Relaxed surfaces of Ba3N21Ti14 (R3)

Miller indices refer to the conventional cell with roughly a = 8.0 Å, c = 26.6 Å. A slab's termination, or an adsorbate's site, needn't be the most stable one. Unless it was free, the lattice is the bulk crystal's, which may come from another functional.

A (3-1-27) slab (15 Ba, 105 N and 70 Ti atoms), relaxed in r2SCAN with the first 68 atoms held:
190
Lattice="15.1269 0 0 -0.4179 15.1212 0 0 0 25.5586" pbc="T T F"
Ba 3.193 5.514 11.18
N 3.436 0.879 12.233
N 5.52 3.018 12.237
N 7.657 5.176 12.243
N 11.836 9.484 12.231
N 13.949 11.668 12.219
N 9.743 7.343 12.255
N 0.838 13.9 12.312
Ti 5.388 1.038 12.406
Ti 9.774 1.003 12.374
N 7.572 1.056 12.434
Ba 0.88 1.969 12.38
N 9.652 3.203 12.426
Ti 11.884 3.152 12.362
Ti 13.988 5.311 12.367
Ti 9.621 5.386 12.409
N 11.777 5.361 12.411
Ti 0.874 7.534 12.416
Ti 11.719 7.516 12.437
N 13.865 7.534 12.428
Ti 3.065 9.636 12.363
N 0.839 9.699 12.424
N 2.938 11.865 12.413
Ti 5.108 11.879 12.424
N 5.037 14.014 12.424
Ti 7.202 14.008 12.448
Ti 7.449 3.248 12.471
Ti 13.735 9.762 12.49
Ti 0.743 11.903 12.473
Ti 2.831 14.065 12.457
N 11.715 1.218 12.592
N 13.794 3.401 12.632
N 0.79 5.546 12.583
N 2.841 7.718 12.605
N 4.969 9.908 12.603
N 7.087 12.025 12.59
Ba 12.765 13.975 12.597
N 9.187 14.178 12.583
Ba 9.497 9.892 13.34
N 5.544 0.925 14.378
N 9.74 5.258 14.393
N 11.824 7.397 14.396
N 13.961 9.555 14.402
N 0.92 11.721 14.414
N 3.013 13.862 14.39
N 7.559 3.157 14.472
Ti 0.951 5.381 14.534
Ba 7.184 6.347 14.539
Ti 3.06 7.53 14.522
Ti 5.165 9.689 14.526
Ti 9.369 14.014 14.523
N 9.66 1.122 14.572
Ti 11.83 1.136 14.584
Ti 7.465 1.16 14.633
Ti 9.553 3.322 14.616
N 11.759 3.272 14.583
Ti 13.924 3.265 14.608
Ti 11.692 5.416 14.565
N 13.876 5.434 14.594
N 0.829 7.581 14.585
Ti 13.753 7.627 14.63
N 2.954 9.74 14.571
Ti 0.798 9.765 14.568
Ti 2.896 11.895 14.596
N 5.042 11.913 14.588
Ti 7.178 11.913 14.576
Ti 4.912 14.141 14.649
N 7.143 14.077 14.583
N 10.879 10.414 7.148
N 11.71 9.626 7.68
N 14.384 0.746 7.879
N 1.388 2.92 7.851
N 5.455 7.198 7.896
Ba 3.58 9.108 7.871
N 7.639 9.271 7.876
N 11.882 13.716 7.911
Ti 12.06 11.915 8.002
N 5.404 3.153 8.116
N 9.688 7.353 8.1
Ti 9.409 9.238 8.071
N 13.952 11.716 8.053
N 3.342 0.923 8.187
Ti 1.113 1.106 8.205
Ba 11.982 1.641 8.183
Ba 0.464 5.31 8.157
N 7.571 5.286 8.152
Ti 7.274 7.35 8.159
N 13.708 7.684 8.23
N 0.826 13.868 8.152
Ti 13.84 14.074 8.205
Ti 5.446 0.992 8.286
N 7.397 1.226 8.285
Ti 3.204 3.202 8.277
Ti 7.503 3.16 8.315
N 9.515 3.321 8.313
N 3.265 5.125 8.259
Ti 9.59 5.24 8.334
Ti 5.15 5.336 8.258
N 11.658 5.433 8.271
Ti 11.769 7.284 8.284
Ti 14.08 9.605 8.267
N 0.811 9.769 8.27
Ti 0.927 11.861 8.328
N 2.84 11.938 8.288
Ti 2.958 13.98 8.325
N 4.89 14.165 8.281
N 11.824 11.603 9.916
Ba 9.661 13.51 9.946
N 9.67 9.484 10.028
N 1.307 0.84 10.112
N 5.488 5.131 10.138
N 7.578 7.334 10.109
N 13.895 13.776 10.132
Ti 5.222 13.867 10.148
Ti 7.668 0.931 10.165
N 5.461 0.997 10.227
N 3.385 2.985 10.201
Ti 9.73 3.073 10.248
Ti 11.933 5.17 10.191
Ti 13.962 7.448 10.228
N 11.748 7.511 10.197
N 13.846 9.646 10.179
N 0.819 11.813 10.246
Ti 3.102 11.759 10.233
N 2.924 13.951 10.248
Ti 3.248 1.059 10.282
N 7.528 3.163 10.251
N 9.644 5.337 10.251
Ti 1.006 9.542 10.257
Ti 13.79 11.835 10.3
N 9.633 1.126 10.39
Ti 5.346 3.184 10.352
N 11.68 3.293 10.408
Ti 7.362 5.425 10.369
N 13.825 5.515 10.401
Ti 9.493 7.508 10.364
N 0.763 7.63 10.437
Ti 11.596 9.72 10.386
N 2.907 9.787 10.391
Ba 6.775 9.912 10.413
N 4.987 11.962 10.447
Ti 0.682 14.06 10.369
N 7.115 14.135 10.442
Ba 3.815 2.985 14.608
N 13.79 1.312 14.671
N 0.817 3.438 14.739
N 2.895 5.59 14.718
N 7.099 9.917 14.678
N 9.16 12.102 14.713
N 11.268 14.291 14.725
N 4.962 7.779 14.776
Ba 13.695 11.46 16.42
Ti 9.669 1.074 16.531
N 11.845 5.287 16.533
Ti 13.865 5.456 16.545
Ti 0.819 7.618 16.537
N 0.951 9.585 16.525
Ti 2.923 9.759 16.54
N 3.059 11.733 16.541
Ti 7.134 14.075 16.547
N 7.675 0.983 16.569
Ti 13.997 1.042 16.582
N 9.726 3.115 16.572
Ti 11.717 3.321 16.568
N 13.912 7.453 16.561
Ti 7.347 9.699 16.576
Ti 9.439 11.848 16.589
Ti 5.032 11.917 16.559
N 5.169 13.88 16.565
Ti 11.516 14.071 16.618
Ba 1.417 14.287 16.553
N 11.748 1.204 16.705
Ti 0.954 3.272 16.679
N 13.797 3.396 16.676
N 0.762 5.544 16.696
Ti 3.126 5.481 16.667
Ti 5.158 7.61 16.708
N 2.898 7.659 16.745
N 5.01 9.825 16.704
N 9.233 9.953 16.707
N 7.137 11.984 16.686
N 9.212 14.181 16.686
N 5.028 5.661 16.781
N 13.438 14.257 16.763
N 2.789 3.641 16.947
N 7.029 7.863 16.886
Ba 10.879 7.872 16.883
N 11.262 12.231 16.947
N 0.673 1.417 16.978
Ba 7.03 3.549 17.148

A (3-1-27) slab (15 Ba, 105 N and 70 Ti atoms), relaxed in r2SCAN with the first 76 atoms held:
190
Lattice="15.1269 0 0 -0.4179 15.1212 0 0 0 25.8893" pbc="T T F"
N 5.544 0.925 11.098
N 9.74 5.258 11.112
N 11.824 7.397 11.116
N 13.961 9.555 11.122
N 0.92 11.721 11.134
N 3.013 13.862 11.11
N 7.559 3.157 11.191
Ti 3.06 7.53 11.241
Ti 5.165 9.689 11.246
Ti 9.369 14.014 11.242
N 9.66 1.122 11.292
Ti 11.83 1.136 11.303
Ti 9.553 3.322 11.336
N 11.759 3.272 11.303
Ti 13.924 3.265 11.327
Ti 0.951 5.381 11.253
Ti 11.692 5.416 11.284
N 13.876 5.434 11.313
Ba 7.184 6.347 11.259
N 0.829 7.581 11.305
Ti 13.753 7.627 11.35
N 2.954 9.74 11.29
Ti 0.798 9.765 11.288
Ti 2.896 11.895 11.316
N 5.042 11.913 11.307
Ti 7.178 11.913 11.295
N 7.143 14.077 11.302
Ti 7.465 1.16 11.352
Ti 4.912 14.141 11.369
N 13.809 1.282 11.468
Ba 4.36 3.232 11.476
N 0.781 3.435 11.462
N 2.892 5.596 11.471
N 4.971 7.779 11.511
N 7.094 9.925 11.461
N 9.145 12.097 11.484
N 11.273 14.286 11.482
Ba 0.674 14.271 12.219
N 7.642 0.978 13.293
N 9.735 3.12 13.269
N 11.848 5.303 13.257
N 0.917 9.636 13.272
N 3.001 11.775 13.275
N 5.138 13.933 13.281
Ti 0.964 3.271 13.402
N 13.863 7.536 13.35
Ti 2.869 9.795 13.444
Ti 7.255 9.76 13.413
Ba 13.488 10.726 13.418
Ti 9.364 11.908 13.401
Ti 7.102 14.143 13.447
N 9.257 14.118 13.45
Ti 11.469 14.068 13.405
Ti 9.618 1.152 13.475
N 11.763 1.17 13.466
Ti 13.9 1.17 13.455
N 13.864 3.334 13.462
Ti 11.634 3.398 13.528
N 0.837 5.5 13.451
Ti 3.007 5.515 13.462
Ti 13.769 5.539 13.512
Ti 5.101 7.643 13.487
Ti 0.73 7.701 13.495
N 2.936 7.65 13.462
N 5.052 9.813 13.473
Ti 4.93 12.005 13.509
N 7.133 11.959 13.464
N 0.74 1.354 13.644
N 2.867 3.543 13.641
N 4.986 5.66 13.628
Ba 10.664 7.611 13.635
N 7.085 7.813 13.621
N 9.196 9.974 13.63
N 13.398 14.303 13.621
N 11.275 12.158 13.671
Ba 7.396 3.528 14.378
N 8.746 4.086 8.387
Ba 3.327 5.286 8.601
N 9.71 3.178 8.945
N 14.005 11.644 8.874
N 3.382 0.877 9.018
N 5.504 3.094 8.974
N 9.77 7.322 8.95
N 11.834 9.508 8.971
N 11.83 5.335 9.14
Ti 9.883 5.508 9.134
N 2.936 11.856 9.131
Ba 12.191 13.466 9.142
N 5.07 14.06 9.129
Ti 5.227 1.028 9.184
N 7.585 1.066 9.168
Ba 0.766 1.501 9.195
Ti 7.324 3.001 9.204
N 13.89 7.488 9.156
Ti 11.707 7.672 9.229
N 0.882 9.628 9.178
Ti 13.696 9.825 9.24
N 0.846 13.945 9.22
Ti 9.696 1.052 9.328
N 11.658 1.264 9.338
Ti 11.847 3.197 9.309
N 13.766 3.436 9.323
Ti 13.933 5.408 9.336
N 0.779 5.57 9.281
N 2.835 7.711 9.293
Ti 2.976 9.74 9.311
N 4.903 9.96 9.316
Ti 5.043 11.889 9.329
Ti 0.68 12.01 9.27
N 7.012 12.106 9.337
Ti 7.134 14.027 9.34
Ti 2.758 14.077 9.256
N 9.151 14.247 9.294
Ti 0.792 7.647 9.351
Ba 9.193 9.972 9.456
N 9.68 1.049 15.449
N 3.007 9.705 15.422
N 7.201 14.031 15.45
Ti 1.027 1.158 15.513
N 11.83 3.237 15.455
Ti 3.136 3.277 15.517
N 13.933 5.376 15.463
N 0.883 7.517 15.453
Ti 7.313 7.596 15.548
N 5.025 11.911 15.47
Ti 13.619 14.069 15.509
N 0.871 3.355 15.62
Ti 13.777 3.462 15.624
N 2.966 5.544 15.623
Ti 5.15 5.51 15.562
Ti 0.755 5.588 15.631
N 5.043 7.697 15.63
Ti 9.353 9.825 15.565
N 7.142 9.873 15.63
Ti 11.411 11.942 15.597
Ti 9.108 14.232 15.636
N 13.866 1.21 15.651
Ti 11.596 1.319 15.713
N 5.04 3.544 15.679
N 7.099 5.7 15.741
Ti 2.785 7.808 15.742
Ti 4.927 9.925 15.693
N 11.302 9.999 15.687
N 9.251 12.007 15.655
Ti 6.987 12.086 15.718
N 11.365 14.201 15.659
N 2.927 1.383 15.788
N 9.192 7.875 15.753
Ba 4.6 14.815 15.76
N 13.39 12.178 15.864
N 0.386 14.343 15.855
Ba 2.134 12.062 16.033
Ti 0.881 3.44 17.545
N 11.889 1.06 17.616
Ti 13.836 1.357 17.566
N 13.982 3.246 17.574
Ti 5.27 3.371 17.585
Ba 11.426 4.884 17.616
N 0.975 5.377 17.561
Ti 7.334 5.47 17.644
Ti 2.977 5.554 17.56
N 3.075 7.497 17.6
Ti 5.072 7.701 17.567
Ba 14.301 7.787 17.568
N 5.189 9.653 17.569
Ti 11.417 9.672 17.619
Ti 7.117 9.822 17.565
N 7.282 11.819 17.588
Ti 9.184 11.994 17.59
N 9.342 14.022 17.6
Ti 11.234 14.224 17.573
Ti 3.178 1.337 17.743
N 2.951 3.42 17.728
N 5.06 5.566 17.709
Ti 9.382 7.66 17.662
N 7.141 7.768 17.693
N 9.302 9.903 17.744
N 11.301 12.105 17.729
N 0.832 1.357 17.789
N 7.133 3.567 17.763
N 11.341 7.81 17.792
Ti 13.212 11.903 17.793
Ti 0.626 14.585 17.81
N 5.058 1.478 17.864
N 2.422 14.502 17.897
Ba 7.939 1.115 17.964
N 9.126 5.854 18.068
N 13.259 10.11 18.09
N 13.441 14.245 18.062
N 14.305 13.4 18.626

A (2-1-13) slab (9 Ba, 63 N and 42 Ti atoms), relaxed in r2SCAN with the first 40 atoms held:
114
Lattice="10.0836 0 0 3.1522 13.4454 0 0 0 26.4631" pbc="T T F"
N 10.322 11.111 11.277
N 4.722 8.018 11.543
Ti 7.376 2.313 11.692
N 6.395 4.249 11.681
Ti 5.328 6.168 11.702
N 8.107 0.464 11.788
N 5.604 10.844 12.072
Ti 8.358 5.133 12.153
N 7.285 7.057 12.188
Ti 6.313 9.013 12.179
N 9.01 3.285 12.302
N 3.358 0.209 12.567
Ti 9.273 7.956 12.664
N 8.21 9.896 12.7
Ti 7.218 11.81 12.725
N 9.916 6.117 12.833
N 4.261 3.065 13.078
Ba 4.049 12.917 13.082
Ba 2.143 4.604 13.176
Ti 10.176 10.784 13.189
N 9.09 12.728 13.234
Ti 4.843 1.229 13.278
N 10.779 8.953 13.387
Ti 7.809 0.181 13.737
N 6.837 2.115 13.75
N 5.036 5.912 13.669
Ba 3.308 8.62 13.666
Ti 5.786 4.056 13.79
N 11.715 11.783 13.865
N 6.048 8.728 14.132
Ti 8.825 3 14.227
N 7.736 4.95 14.259
Ti 6.677 6.882 14.291
N 9.41 1.152 14.395
N 6.942 11.53 14.652
Ti 9.626 5.873 14.793
N 8.637 7.766 14.79
Ti 7.65 9.672 14.77
N 10.322 4.018 14.92
N 4.722 0.925 15.186
N 1.806 1.533 7.721
N 8.018 7.782 8.125
N 6.538 11.444 8.059
Ti 5.689 13.317 8.115
Ti 7.475 9.574 8.209
N 2.409 4.452 8.496
N 4.183 0.661 8.649
Ti 3.103 2.733 8.578
N 9.05 10.422 8.7
Ti 8.264 12.26 8.847
Ba 10.736 6.553 8.854
N 3.247 7.235 8.97
N 5.015 3.489 9.078
Ba 11.796 11.008 9.09
Ti 3.904 5.462 9.174
N 9.907 13.246 9.193
Ti 5.959 1.626 9.277
N 4.129 10.098 9.515
N 5.85 6.308 9.634
N 7.544 2.617 9.739
Ti 4.623 8.252 9.672
Ba 10.173 2.029 9.805
Ti 6.805 4.444 9.779
Ti 7.659 7.252 9.893
N 5.053 13.047 9.902
N 6.821 9.27 10.027
N 8.436 5.412 10.131
Ti 5.587 11.046 10.056
N 2.806 2.378 10.5
Ti 3.457 0.531 10.698
N 9.408 8.232 10.741
Ti 8.824 10.004 10.676
N 7.784 12.082 10.659
N 5.466 1.428 11.129
N 3.749 5.152 11.066
Ti 4.373 3.323 11.158
Ti 9.732 12.933 11.175
N 11.32 6.844 15.338
Ti 10.656 8.656 15.308
N 9.584 10.586 15.32
Ti 8.417 12.544 15.315
Ti 6.29 1.983 15.743
N 5.605 3.746 15.727
Ti 11.609 11.496 15.749
N 10.382 13.371 15.801
N 12.26 9.66 15.939
N 6.617 6.592 16.309
Ti 9.427 0.995 16.426
N 8.205 2.757 16.443
Ti 7.337 4.731 16.567
N 3.002 12.475 16.604
Ti 8.228 7.571 16.698
N 7.494 9.384 16.728
Ti 10.366 3.813 16.789
N 9.208 5.695 16.845
N 0.772 1.97 16.995
Ba 5.349 10.944 17.008
Ba 3.321 2.191 17.149
Ti 11.176 6.538 17.237
Ti 9.126 10.369 17.162
N 10.051 8.514 17.323
N 8.257 12.159 17.265
N 1.819 4.733 17.354
Ti 9.87 13.2 17.622
N 6.001 1.589 17.746
Ba 4.416 5.863 17.669
Ti 12.044 9.32 17.843
N 10.845 11.339 17.823
N 2.486 7.555 18.048
Ti 7.538 2.443 18.263
N 6.97 4.248 18.333
N 8.453 0.584 18.424
Ti 12.44 12.177 18.377
N 3.216 10.548 18.711

A (01-15) slab (9 Ba, 63 N and 42 Ti atoms), relaxed in r2SCAN with the first 43 atoms held:
114
Lattice="7.9732 0 0 3.9866 14.5922 0 0 0 28.3578" pbc="T T F"
Ti 3.44 2.499 11.89
N 3.987 4.584 11.902
Ti 4.554 6.722 11.967
N 2.845 0.625 12.145
N 7.973 7.78 12.258
Ti 6.267 1.67 12.423
N 6.848 3.787 12.494
Ti 7.425 5.878 12.477
N 2.834 6.99 12.82
Ba 6.5 10.681 12.835
N 9.697 14.422 12.765
Ti 1.127 0.879 13.039
N 1.696 3.007 13.102
Ti 2.278 5.162 13.183
N 5.718 6.2 13.436
N 4.549 13.626 13.362
Ti 3.987 0.079 13.611
N 4.56 2.235 13.702
Ti 5.129 4.387 13.787
Ba 10.384 9.4 13.833
N 7.391 12.862 13.981
N 8.538 5.455 14.079
N 7.403 1.47 14.3
Ti 10.815 13.955 14.334
Ti 7.973 3.597 14.38
N 10.267 12.081 14.566
N 3.408 4.626 14.663
N 2.276 0.681 14.913
Ti 2.845 2.74 14.923
Ti 5.678 13.209 14.916
N 5.117 11.314 15.164
N 6.262 3.889 15.3
Ba 7.036 7.388 15.402
Ti 5.676 1.992 15.507
Ti 8.552 12.356 15.468
N 9.111 14.491 15.523
N 7.973 10.448 15.68
N 1.146 3.117 15.902
Ti 3.44 11.645 16.135
N 3.987 13.731 16.147
Ti 0.567 1.276 16.212
N 2.845 9.772 16.391
N 3.987 2.334 16.504
N 4.377 11.592 6.372
N 5.207 11.091 7.076
Ba 6.147 3.487 7.451
N 6.718 5.85 7.904
Ti 3.308 10.925 8.112
N 2.665 9.165 8.27
N 1.751 5.422 8.42
Ti 2.153 7.301 8.577
Ti 5.996 10.23 8.778
Ti 5.335 6.409 8.966
N 5.582 8.451 8.965
N 9.783 11.599 8.986
N 4.575 4.542 9.103
Ti 7.981 5.555 9.301
N 8.611 7.709 9.555
Ti 9.176 9.903 9.584
N 7.388 3.709 9.683
N 4.497 10.879 9.742
Ba 1.942 0.456 9.786
Ti 2.857 4.758 9.904
N 3.361 6.989 10.044
N 7.302 10.123 10.183
N 2.277 2.917 10.299
Ti 3.942 9.048 10.28
N 6.278 6.199 10.615
Ti 6.866 8.258 10.639
Ti 5.661 3.975 10.711
N 5.115 2.185 10.932
N 10.217 9.544 11.14
Ti 8.528 3.25 11.213
N 9.089 5.374 11.274
Ba 10.74 12.487 11.291
Ti 9.602 7.376 11.361
N 8.022 1.329 11.46
N 5.119 8.591 11.721
Ti 6.279 10.799 16.597
Ti 3.431 0.447 16.666
N 6.86 12.881 16.773
Ba 2.513 5.34 16.949
N 6.822 1.59 17.093
N 5.701 8.917 17.105
Ti 9.126 9.914 17.192
N 9.672 12.163 17.36
Ti 10.237 14.393 17.437
N 8.571 8.059 17.544
N 1.736 0.798 17.706
Ba 6.792 4.126 17.976
Ti 4.002 9.207 17.999
N 4.541 11.399 17.986
Ti 5.087 13.618 18.077
N 4.508 0.033 18.312
N 3.454 7.387 18.443
N 7.378 10.567 18.61
Ti 7.897 12.847 18.683
Ti 6.627 8.529 18.802
N 4.328 4.608 18.941
N 11.34 13.779 18.907
Ti 10.629 12.011 18.984
Ti 9.61 7.756 19.061
N 10.151 9.831 19.071
Ba 3.353 2.163 19.349
N 6.352 6.593 19.384
Ti 5.683 11.139 19.455
Ti 4.477 6.228 19.58
N 6.23 12.998 19.587
N 9.13 5.958 19.72
N 5.197 9.339 19.755
Ti 8.67 10.298 20.066
N 9.135 12.125 20.158
N 8.172 8.399 20.455
Ti 7.738 6.582 20.646
